Relaxed structures from a DFT study of interstitial H at the coincidence interface of Si-terminated CoSi2(111) with bcc Ta(110)

They can include metastable forms and reference structures, such as a clean host or a free molecule. Learned potentials proposed many of the starting structures, and made any amorphous part.

A periodic cell (Co40HSi80Ta64), relaxed in r2SCAN with the first 46 atoms held:
185
Lattice="-7.5171 6.51 0 -11.2757 -6.51 0 -0.9638 0.3663 21.6601" pbc="T T T"
Co -14.222 -3.535 0.444
Co -8.584 -0.28 0.444
Si -12.315 -4.67 0.644
Si -6.677 -1.415 0.644
Si -8.768 -4.629 0.677
Si -3.13 -1.374 0.677
Si -12.531 1.862 0.696
Si -6.893 5.117 0.696
Si -10.67 -1.389 0.8
Si -14.338 -1.29 0.833
Si -5.032 1.866 0.8
Si -8.7 1.965 0.833
Ta -9.664 -2.753 18.799
Ta -4.026 0.502 18.799
Ta -12.078 1.443 18.819
Ta -6.44 4.698 18.819
Ta -12.563 -4.245 18.931
Ta -6.924 -0.99 18.931
Ta -17.401 0.978 18.903
Ta -14.606 2.638 18.903
Ta -11.763 4.233 18.903
Ta -8.968 5.893 18.903
Ta -15.198 -3.142 18.991
Ta -12.2 -1.425 18.959
Ta -14.822 -0.315 18.952
Ta -9.559 0.113 18.991
Ta -6.562 1.83 18.959
Ta -9.183 2.94 18.952
Si -11.538 -5.493 20.914
Si -13.61 -2.161 20.919
Si -5.9 -2.238 20.914
Si -7.972 1.094 20.919
Si -15.421 1.192 20.938
Si -9.783 4.447 20.938
Si -9.727 -1.806 21.067
Si -11.273 0.977 21.098
Si -4.089 1.449 21.067
Si -5.635 4.232 21.098
Co -11.519 -3.186 21.329
Co -5.881 0.069 21.329
Co -7.893 -3.146 21.434
Co -13.409 0.112 21.387
Co -2.255 0.109 21.434
Co -7.771 3.367 21.387
Co -17.198 -0.037 21.517
Co -11.56 3.218 21.517
Si -10.669 -3.49 2.182
Si -6.947 -3.495 2.17
Si -16.324 -0.261 2.224
Si -12.574 -0.229 2.232
Si -5.031 -0.235 2.182
Si -1.31 -0.24 2.169
Si -10.686 2.994 2.224
Si -6.937 3.026 2.231
Si -14.586 -3.435 2.57
Si -8.948 -0.18 2.57
Co -8.828 -4.578 2.945
Co -12.613 -4.516 2.865
Co -6.975 -1.261 2.865
Co -3.19 -1.323 2.946
Co -12.605 1.935 2.959
Co -6.968 5.19 2.958
Co -10.782 -1.351 3.069
Co -14.461 -1.265 3.12
Co -5.144 1.904 3.068
Co -8.823 1.99 3.119
Si -10.729 -5.659 3.707
Si -5.091 -2.404 3.708
Si -8.824 -2.419 3.76
Si -3.187 0.836 3.758
Si -14.469 0.892 3.821
Si -8.831 4.147 3.822
Si -12.614 -2.389 3.9
Si -10.764 0.891 3.856
Si -6.976 0.867 3.899
Si -5.127 4.146 3.857
Si -12.6 -4.567 5.212
Si -6.962 -1.311 5.212
Si -8.813 -4.591 5.253
Si -3.175 -1.336 5.255
Si -12.623 1.918 5.29
Si -6.987 5.173 5.289
Si -14.485 -1.298 5.406
Si -10.751 -1.281 5.354
Si -8.846 1.959 5.404
Si -5.114 1.975 5.352
Co -10.753 -5.69 5.993
Co -5.116 -2.435 5.996
Co -8.793 -2.349 6.044
Co -3.156 0.906 6.042
Co -12.601 -2.441 6.248
Co -6.963 0.816 6.245
Co -14.488 0.875 6.15
Co -10.746 0.88 6.164
Co -8.85 4.13 6.152
Co -5.111 4.134 6.165
Si -10.627 -3.52 6.541
Si -4.989 -0.264 6.543
Si -14.546 -3.465 6.93
Si -7.002 -3.472 6.88
Si -16.407 -0.184 6.886
Si -12.628 -0.204 6.938
Si -8.906 -0.211 6.928
Si -1.365 -0.216 6.88
Si -10.768 3.072 6.888
Si -6.991 3.05 6.942
Si -10.879 -5.666 8.279
Si -5.24 -2.411 8.283
Si -8.906 -2.315 8.312
Si -3.272 0.942 8.31
Si -14.565 0.949 8.412
Si -10.804 0.931 8.432
Si -8.924 4.205 8.415
Si -5.173 4.185 8.434
Si -12.906 -2.283 8.471
Si -7.262 0.969 8.467
Co -11.001 -3.421 8.666
Co -5.356 -0.17 8.67
Co -12.646 -0.178 9.32
Co -16.498 -0.04 9.253
Co -7.01 3.067 9.339
Co -10.857 3.221 9.258
Co -7.137 -3.455 9.395
Co -14.666 -3.407 9.44
Co -9.019 -0.151 9.441
Co -1.495 -0.191 9.383
Si -9.279 -4.309 9.672
Si -10.816 -1.526 9.691
Si -3.631 -1.051 9.679
Si -5.181 1.723 9.703
Si -12.629 1.991 9.821
Si -6.998 5.24 9.834
Si -12.573 -4.432 9.853
Si -6.931 -1.177 9.851
Si -14.639 -1.086 9.86
Si -9.004 2.16 9.856
Ta -10.986 -3.454 11.778
Ta -13.66 -2.407 11.808
Ta -8.337 -1.9 11.817
Ta -5.347 -0.19 11.787
Ta -18.874 0.231 11.822
Ta -7.978 0.915 11.835
Ta -2.712 1.315 11.806
Ta -13.237 3.504 11.814
Ta -16.296 -1.049 11.874
Ta -10.833 -0.568 11.943
Ta -13.487 0.618 11.854
Ta -10.657 2.201 11.871
Ta -7.814 3.793 11.868
Ta -16.005 1.749 11.955
Ta -5.239 2.672 11.967
Ta -10.338 4.984 11.955
H -12.63 -0.969 12.46
Ta -12.502 -4.31 14.192
Ta -9.683 -2.679 14.217
Ta -6.861 -1.048 14.194
Ta -9.429 0.172 14.248
Ta -4.045 0.573 14.214
Ta -17.449 0.972 14.22
Ta -12.042 1.391 14.247
Ta -6.643 1.788 14.231
Ta -14.61 2.628 14.23
Ta -9.221 3.005 14.244
Ta -11.806 4.229 14.218
Ta -6.399 4.632 14.238
Ta -8.968 5.875 14.228
Ta -15.075 -3.09 14.254
Ta -12.267 -1.483 14.294
Ta -14.872 -0.243 14.26
Ta -11.115 -3.498 16.53
Ta -8.263 -1.861 16.542
Ta -5.476 -0.246 16.526
Ta -18.841 0.17 16.533
Ta -2.627 1.389 16.542
Ta -16.026 1.802 16.54
Ta -13.202 3.43 16.535
Ta -7.817 3.812 16.547
Ta -10.386 5.055 16.538
Ta -13.686 -2.284 16.598
Ta -16.258 -1.051 16.562
Ta -10.858 -0.65 16.574
Ta -13.456 0.556 16.552
Ta -8.044 0.977 16.583
Ta -10.615 2.208 16.561
Ta -5.226 2.601 16.562

A periodic cell (Co40HSi80Ta64), relaxed in r2SCAN with the first 46 atoms held:
185
Lattice="-7.5171 6.51 0 -11.2757 -6.51 0 -0.9638 0.3663 21.6601" pbc="T T T"
Co -14.222 -3.535 0.444
Co -8.584 -0.28 0.444
Si -12.315 -4.67 0.644
Si -6.677 -1.415 0.644
Si -8.768 -4.629 0.677
Si -3.13 -1.374 0.677
Si -12.531 1.862 0.696
Si -6.893 5.117 0.696
Si -10.67 -1.389 0.8
Si -14.338 -1.29 0.833
Si -5.032 1.866 0.8
Si -8.7 1.965 0.833
Ta -9.664 -2.753 18.799
Ta -4.026 0.502 18.799
Ta -12.078 1.443 18.819
Ta -6.44 4.698 18.819
Ta -12.563 -4.245 18.931
Ta -6.924 -0.99 18.931
Ta -17.401 0.978 18.903
Ta -14.606 2.638 18.903
Ta -11.763 4.233 18.903
Ta -8.968 5.893 18.903
Ta -15.198 -3.142 18.991
Ta -12.2 -1.425 18.959
Ta -14.822 -0.315 18.952
Ta -9.559 0.113 18.991
Ta -6.562 1.83 18.959
Ta -9.183 2.94 18.952
Si -11.538 -5.493 20.914
Si -13.61 -2.161 20.919
Si -5.9 -2.238 20.914
Si -7.972 1.094 20.919
Si -15.421 1.192 20.938
Si -9.783 4.447 20.938
Si -9.727 -1.806 21.067
Si -11.273 0.977 21.098
Si -4.089 1.449 21.067
Si -5.635 4.232 21.098
Co -11.519 -3.186 21.329
Co -5.881 0.069 21.329
Co -7.893 -3.146 21.434
Co -13.409 0.112 21.387
Co -2.255 0.109 21.434
Co -7.771 3.367 21.387
Co -17.198 -0.037 21.517
Co -11.56 3.218 21.517
Si -10.67 -3.489 2.182
Si -6.949 -3.494 2.17
Si -16.326 -0.26 2.224
Si -12.575 -0.228 2.231
Si -5.032 -0.234 2.182
Si -1.311 -0.239 2.169
Si -10.687 2.995 2.224
Si -6.938 3.027 2.231
Si -14.589 -3.434 2.57
Si -8.951 -0.179 2.57
Co -8.829 -4.577 2.946
Co -12.615 -4.515 2.865
Co -6.977 -1.26 2.865
Co -3.191 -1.322 2.946
Co -12.606 1.936 2.958
Co -6.969 5.191 2.959
Co -10.784 -1.35 3.069
Co -14.462 -1.264 3.119
Co -5.146 1.904 3.068
Co -8.824 1.992 3.119
Si -10.731 -5.657 3.706
Si -5.092 -2.402 3.706
Si -8.826 -2.418 3.759
Si -3.188 0.837 3.76
Si -14.47 0.893 3.821
Si -8.833 4.148 3.822
Si -12.615 -2.387 3.9
Si -10.766 0.892 3.857
Si -6.978 0.867 3.9
Si -5.128 4.147 3.856
Si -12.603 -4.564 5.211
Si -6.965 -1.31 5.212
Si -8.814 -4.588 5.255
Si -3.176 -1.333 5.254
Si -12.625 1.921 5.288
Si -6.989 5.176 5.289
Si -14.487 -1.294 5.405
Si -10.754 -1.278 5.353
Si -8.849 1.961 5.405
Si -5.116 1.976 5.351
Co -10.757 -5.687 5.993
Co -5.117 -2.433 5.993
Co -8.797 -2.346 6.043
Co -3.159 0.91 6.044
Co -14.488 0.879 6.15
Co -12.605 -2.438 6.248
Co -6.966 0.817 6.246
Co -10.751 0.882 6.165
Co -8.853 4.132 6.153
Co -5.113 4.135 6.163
Si -10.63 -3.518 6.543
Si -4.992 -0.263 6.54
Si -14.549 -3.462 6.93
Si -7.004 -3.467 6.878
Si -16.408 -0.182 6.882
Si -12.63 -0.202 6.941
Si -8.91 -0.208 6.928
Si -1.367 -0.214 6.88
Si -10.771 3.074 6.89
Si -6.993 3.052 6.941
Si -10.881 -5.667 8.282
Si -5.242 -2.407 8.28
Si -8.912 -2.307 8.311
Si -3.274 0.947 8.312
Si -10.809 0.934 8.434
Si -14.561 0.955 8.411
Si -8.928 4.206 8.416
Si -5.174 4.186 8.431
Si -12.902 -2.282 8.469
Si -7.266 0.974 8.467
Co -10.999 -3.421 8.67
Co -5.36 -0.162 8.666
Co -16.492 -0.043 9.237
Co -12.641 -0.185 9.336
Co -7.012 3.071 9.334
Co -10.863 3.218 9.261
Co -14.667 -3.395 9.449
Co -7.136 -3.441 9.385
Co -1.503 -0.189 9.385
Co -9.025 -0.145 9.442
Si -9.27 -4.312 9.659
Si -10.814 -1.53 9.709
Si -3.64 -1.052 9.675
Si -5.181 1.729 9.702
Si -6.934 -1.169 9.848
Si -14.633 -1.087 9.844
Si -12.639 1.986 9.831
Si -6.992 5.241 9.837
Si -12.578 -4.426 9.854
Si -9.004 2.163 9.858
Ta -10.987 -3.438 11.778
Ta -13.607 -2.343 11.831
Ta -8.337 -1.894 11.816
Ta -5.352 -0.193 11.785
Ta -18.95 0.233 11.792
Ta -7.99 0.915 11.846
Ta -2.733 1.354 11.809
Ta -13.234 3.497 11.812
Ta -16.243 -1.117 11.858
Ta -13.45 0.541 11.869
Ta -15.944 1.78 11.924
Ta -10.659 2.2 11.869
Ta -7.817 3.792 11.873
Ta -10.347 4.996 11.95
Ta -10.88 -0.577 11.972
Ta -5.254 2.656 11.976
H -17.19 0.427 12.433
Ta -12.502 -4.306 14.192
Ta -9.682 -2.678 14.216
Ta -12.276 -1.469 14.235
Ta -6.859 -1.053 14.193
Ta -14.85 -0.259 14.249
Ta -4.047 0.573 14.215
Ta -12.037 1.378 14.237
Ta -6.647 1.783 14.243
Ta -14.602 2.624 14.225
Ta -9.223 3.005 14.245
Ta -11.808 4.226 14.212
Ta -8.974 5.873 14.232
Ta -15.065 -3.092 14.251
Ta -9.432 0.168 14.253
Ta -17.449 0.994 14.272
Ta -6.4 4.621 14.253
Ta -11.112 -3.503 16.529
Ta -8.262 -1.864 16.543
Ta -5.476 -0.245 16.527
Ta -18.843 0.17 16.543
Ta -13.451 0.557 16.549
Ta -2.626 1.391 16.542
Ta -16.019 1.802 16.547
Ta -13.199 3.427 16.529
Ta -10.387 5.054 16.535
Ta -13.68 -2.281 16.589
Ta -16.254 -1.049 16.563
Ta -10.863 -0.653 16.566
Ta -8.046 0.973 16.589
Ta -10.617 2.203 16.56
Ta -5.224 2.602 16.567
Ta -7.82 3.806 16.552

A periodic cell (Co40HSi80Ta64), relaxed in r2SCAN with the first 46 atoms held:
185
Lattice="-7.5171 6.51 0 -11.2757 -6.51 0 -0.9638 0.3663 21.6601" pbc="T T T"
Co -14.222 -3.535 0.444
Co -8.584 -0.28 0.444
Si -12.315 -4.67 0.644
Si -6.677 -1.415 0.644
Si -8.768 -4.629 0.677
Si -3.13 -1.374 0.677
Si -12.531 1.862 0.696
Si -6.893 5.117 0.696
Si -10.67 -1.389 0.8
Si -14.338 -1.29 0.833
Si -5.032 1.866 0.8
Si -8.7 1.965 0.833
Ta -9.664 -2.753 18.799
Ta -4.026 0.502 18.799
Ta -12.078 1.443 18.819
Ta -6.44 4.698 18.819
Ta -12.563 -4.245 18.931
Ta -6.924 -0.99 18.931
Ta -17.401 0.978 18.903
Ta -14.606 2.638 18.903
Ta -11.763 4.233 18.903
Ta -8.968 5.893 18.903
Ta -15.198 -3.142 18.991
Ta -12.2 -1.425 18.959
Ta -14.822 -0.315 18.952
Ta -9.559 0.113 18.991
Ta -6.562 1.83 18.959
Ta -9.183 2.94 18.952
Si -11.538 -5.493 20.914
Si -13.61 -2.161 20.919
Si -5.9 -2.238 20.914
Si -7.972 1.094 20.919
Si -15.421 1.192 20.938
Si -9.783 4.447 20.938
Si -9.727 -1.806 21.067
Si -11.273 0.977 21.098
Si -4.089 1.449 21.067
Si -5.635 4.232 21.098
Co -11.519 -3.186 21.329
Co -5.881 0.069 21.329
Co -7.893 -3.146 21.434
Co -13.409 0.112 21.387
Co -2.255 0.109 21.434
Co -7.771 3.367 21.387
Co -17.198 -0.037 21.517
Co -11.56 3.218 21.517
Si -10.667 -3.488 2.182
Si -6.945 -3.493 2.17
Si -16.321 -0.259 2.224
Si -12.571 -0.228 2.232
Si -5.028 -0.232 2.183
Si -1.305 -0.239 2.17
Si -10.682 2.998 2.224
Si -6.931 3.028 2.23
Si -14.58 -3.431 2.571
Si -8.943 -0.177 2.571
Co -8.826 -4.576 2.945
Co -12.608 -4.516 2.867
Co -6.97 -1.259 2.866
Co -3.185 -1.32 2.947
Co -12.602 1.938 2.957
Co -6.962 5.192 2.96
Co -14.457 -1.261 3.119
Co -10.777 -1.349 3.068
Co -5.137 1.908 3.068
Co -8.816 1.995 3.115
Si -10.724 -5.656 3.712
Si -5.086 -2.4 3.707
Si -8.82 -2.417 3.758
Si -3.181 0.839 3.763
Si -14.466 0.897 3.817
Si -10.758 0.895 3.85
Si -8.825 4.151 3.823
Si -12.608 -2.386 3.897
Si -6.968 0.87 3.894
Si -5.12 4.149 3.86
Si -12.59 -4.562 5.215
Si -6.955 -1.305 5.212
Si -8.809 -4.584 5.254
Si -3.165 -1.328 5.256
Si -12.615 1.924 5.287
Si -6.976 5.18 5.291
Si -14.478 -1.292 5.404
Si -10.742 -1.277 5.353
Si -8.833 1.969 5.399
Si -5.102 1.981 5.353
Co -10.744 -5.685 6
Co -5.107 -2.428 5.994
Co -8.785 -2.347 6.042
Co -3.146 0.913 6.049
Co -14.483 0.882 6.143
Co -12.595 -2.434 6.241
Co -6.951 0.826 6.237
Co -10.732 0.89 6.152
Co -8.839 4.138 6.154
Co -5.099 4.139 6.171
Si -4.981 -0.258 6.544
Si -10.622 -3.514 6.557
Si -14.534 -3.459 6.937
Si -6.989 -3.469 6.876
Si -16.394 -0.178 6.893
Si -12.617 -0.196 6.919
Si -8.89 -0.203 6.918
Si -1.353 -0.209 6.886
Si -10.758 3.081 6.884
Si -6.979 3.058 6.944
Si -10.86 -5.657 8.289
Si -5.226 -2.407 8.282
Si -8.879 -2.317 8.304
Si -3.256 0.948 8.318
Si -14.552 0.952 8.409
Si -10.789 0.958 8.416
Si -8.909 4.208 8.416
Si -5.151 4.191 8.443
Si -12.884 -2.279 8.468
Si -7.236 0.982 8.458
Co -10.973 -3.41 8.692
Co -5.339 -0.165 8.673
Co -12.631 -0.153 9.279
Co -16.473 -0.042 9.262
Co -6.99 3.072 9.343
Co -10.842 3.225 9.258
Co -7.123 -3.443 9.388
Co -1.482 -0.191 9.389
Co -8.99 -0.129 9.424
Co -14.645 -3.401 9.458
Si -10.769 -1.461 9.614
Si -9.252 -4.31 9.686
Si -3.618 -1.049 9.678
Si -5.161 1.724 9.717
Si -12.621 1.991 9.835
Si -6.985 5.244 9.832
Si -12.561 -4.428 9.86
Si -6.917 -1.171 9.852
Si -14.6 -1.096 9.878
Si -8.989 2.166 9.855
H -11.963 -2.018 11.271
Ta -10.979 -3.492 11.788
Ta -8.347 -1.915 11.801
Ta -5.346 -0.198 11.789
Ta -18.884 0.221 11.826
Ta -7.985 0.906 11.836
Ta -2.72 1.327 11.812
Ta -13.245 3.487 11.823
Ta -13.705 -2.384 11.93
Ta -16.313 -1.057 11.868
Ta -10.873 -0.578 11.937
Ta -13.45 0.523 11.867
Ta -10.656 2.198 11.87
Ta -7.826 3.793 11.866
Ta -15.948 1.721 11.96
Ta -5.265 2.67 11.985
Ta -10.343 4.986 11.959
Ta -12.513 -4.312 14.2
Ta -9.689 -2.684 14.206
Ta -6.87 -1.058 14.187
Ta -9.435 0.166 14.236
Ta -4.052 0.566 14.217
Ta -17.447 0.975 14.208
Ta -12.04 1.371 14.238
Ta -6.655 1.775 14.239
Ta -14.606 2.619 14.231
Ta -9.225 3.002 14.245
Ta -11.814 4.218 14.216
Ta -6.414 4.63 14.243
Ta -8.977 5.869 14.235
Ta -15.1 -3.096 14.28
Ta -12.287 -1.464 14.278
Ta -14.868 -0.253 14.252
Ta -11.116 -3.501 16.527
Ta -8.267 -1.867 16.538
Ta -5.481 -0.252 16.526
Ta -18.843 0.173 16.53
Ta -2.631 1.385 16.548
Ta -16.026 1.798 16.535
Ta -13.205 3.426 16.534
Ta -10.391 5.05 16.54
Ta -13.688 -2.284 16.6
Ta -16.26 -1.05 16.567
Ta -10.861 -0.655 16.565
Ta -13.456 0.555 16.552
Ta -8.049 0.97 16.584
Ta -10.619 2.202 16.56
Ta -5.233 2.598 16.569
Ta -7.823 3.81 16.55

A periodic cell (Co40HSi80Ta64), relaxed in r2SCAN with the first 46 atoms held:
185
Lattice="-7.5171 6.51 0 -11.2757 -6.51 0 -0.9638 0.3663 21.6601" pbc="T T T"
Co -14.222 -3.535 0.444
Co -8.584 -0.28 0.444
Si -12.315 -4.67 0.644
Si -6.677 -1.415 0.644
Si -8.768 -4.629 0.677
Si -3.13 -1.374 0.677
Si -12.531 1.862 0.696
Si -6.893 5.117 0.696
Si -10.67 -1.389 0.8
Si -14.338 -1.29 0.833
Si -5.032 1.866 0.8
Si -8.7 1.965 0.833
Ta -9.664 -2.753 18.799
Ta -4.026 0.502 18.799
Ta -12.078 1.443 18.819
Ta -6.44 4.698 18.819
Ta -12.563 -4.245 18.931
Ta -6.924 -0.99 18.931
Ta -17.401 0.978 18.903
Ta -14.606 2.638 18.903
Ta -11.763 4.233 18.903
Ta -8.968 5.893 18.903
Ta -15.198 -3.142 18.991
Ta -12.2 -1.425 18.959
Ta -14.822 -0.315 18.952
Ta -9.559 0.113 18.991
Ta -6.562 1.83 18.959
Ta -9.183 2.94 18.952
Si -11.538 -5.493 20.914
Si -13.61 -2.161 20.919
Si -5.9 -2.238 20.914
Si -7.972 1.094 20.919
Si -15.421 1.192 20.938
Si -9.783 4.447 20.938
Si -9.727 -1.806 21.067
Si -11.273 0.977 21.098
Si -4.089 1.449 21.067
Si -5.635 4.232 21.098
Co -11.519 -3.186 21.329
Co -5.881 0.069 21.329
Co -7.893 -3.146 21.434
Co -13.409 0.112 21.387
Co -2.255 0.109 21.434
Co -7.771 3.367 21.387
Co -17.198 -0.037 21.517
Co -11.56 3.218 21.517
Si -10.665 -3.488 2.181
Si -6.944 -3.491 2.169
Si -16.319 -0.256 2.224
Si -12.571 -0.225 2.231
Si -5.03 -0.231 2.183
Si -1.307 -0.236 2.17
Si -10.685 2.999 2.224
Si -6.934 3.029 2.231
Si -14.58 -3.427 2.571
Si -8.945 -0.176 2.57
Co -8.822 -4.573 2.946
Co -12.608 -4.511 2.866
Co -6.973 -1.258 2.865
Co -3.189 -1.318 2.947
Co -12.602 1.941 2.961
Co -6.962 5.195 2.955
Co -14.455 -1.258 3.122
Co -10.778 -1.349 3.067
Co -5.139 1.91 3.067
Co -8.821 1.996 3.115
Si -10.722 -5.653 3.703
Si -5.089 -2.397 3.712
Si -8.82 -2.415 3.763
Si -3.183 0.842 3.759
Si -14.464 0.899 3.827
Si -8.827 4.154 3.814
Si -12.608 -2.382 3.903
Si -10.761 0.894 3.852
Si -6.971 0.872 3.891
Si -5.121 4.153 3.856
Si -12.591 -4.558 5.213
Si -6.957 -1.3 5.213
Si -8.8 -4.58 5.255
Si -3.17 -1.323 5.259
Si -12.616 1.931 5.292
Si -6.973 5.184 5.284
Si -14.475 -1.283 5.407
Si -10.742 -1.276 5.351
Si -8.843 1.967 5.399
Si -5.108 1.983 5.351
Co -10.738 -5.679 5.986
Co -5.113 -2.419 6.003
Co -8.785 -2.342 6.05
Co -3.15 0.919 6.042
Co -8.834 4.141 6.138
Co -6.963 0.829 6.231
Co -14.478 0.888 6.159
Co -10.741 0.881 6.156
Co -5.1 4.146 6.165
Co -12.591 -2.429 6.253
Si -10.619 -3.514 6.544
Si -4.988 -0.247 6.557
Si -14.536 -3.451 6.925
Si -6.995 -3.46 6.892
Si -16.395 -0.172 6.892
Si -12.619 -0.191 6.945
Si -8.898 -0.2 6.932
Si -1.347 -0.202 6.865
Si -10.756 3.076 6.862
Si -6.978 3.055 6.938
Si -10.853 -5.646 8.27
Si -5.226 -2.416 8.297
Si -8.896 -2.303 8.319
Si -3.252 0.974 8.307
Si -10.796 0.935 8.427
Si -14.546 0.961 8.425
Si -8.887 4.204 8.398
Si -5.156 4.196 8.433
Si -12.892 -2.268 8.473
Si -7.228 0.966 8.461
Co -10.988 -3.401 8.669
Co -5.313 -0.181 8.699
Co -10.815 3.196 9.196
Co -12.635 -0.166 9.342
Co -16.483 -0.025 9.264
Co -6.984 3.07 9.336
Co -14.651 -3.396 9.445
Co -7.129 -3.442 9.41
Co -1.45 -0.169 9.354
Co -9.007 -0.142 9.44
Si -3.511 -1.065 9.572
Si -9.272 -4.293 9.689
Si -10.803 -1.513 9.71
Si -5.161 1.724 9.715
Si -6.979 5.242 9.832
Si -12.559 -4.416 9.852
Si -6.924 -1.17 9.863
Si -14.629 -1.09 9.862
Si -12.615 2.019 9.855
Si -8.982 2.164 9.851
H -4.6 -1.761 11.232
Ta -10.99 -3.443 11.789
Ta -13.624 -2.351 11.85
Ta -8.371 -1.907 11.813
Ta -5.377 -0.178 11.792
Ta -18.881 0.234 11.813
Ta -7.994 0.909 11.842
Ta -2.711 1.343 11.8
Ta -16.296 -1.056 11.871
Ta -13.465 0.523 11.87
Ta -10.669 2.2 11.859
Ta -13.318 3.433 11.91
Ta -7.815 3.792 11.866
Ta -10.333 4.988 11.918
Ta -10.885 -0.571 11.98
Ta -15.998 1.723 11.967
Ta -5.239 2.696 11.974
Ta -12.508 -4.316 14.187
Ta -9.692 -2.682 14.218
Ta -12.285 -1.474 14.241
Ta -6.871 -1.063 14.201
Ta -4.049 0.566 14.206
Ta -17.458 0.965 14.219
Ta -12.043 1.37 14.244
Ta -6.645 1.781 14.225
Ta -9.225 2.999 14.24
Ta -6.402 4.626 14.239
Ta -8.97 5.869 14.212
Ta -15.072 -3.094 14.255
Ta -14.868 -0.26 14.254
Ta -9.436 0.166 14.254
Ta -14.629 2.599 14.259
Ta -11.804 4.214 14.257
Ta -11.121 -3.501 16.526
Ta -8.269 -1.867 16.549
Ta -5.477 -0.25 16.527
Ta -18.844 0.168 16.529
Ta -2.63 1.387 16.538
Ta -16.031 1.794 16.543
Ta -13.205 3.424 16.544
Ta -7.819 3.808 16.547
Ta -10.385 5.053 16.536
Ta -13.687 -2.285 16.589
Ta -16.26 -1.057 16.563
Ta -10.866 -0.654 16.566
Ta -13.458 0.549 16.556
Ta -8.043 0.97 16.584
Ta -10.615 2.204 16.562
Ta -5.229 2.598 16.564
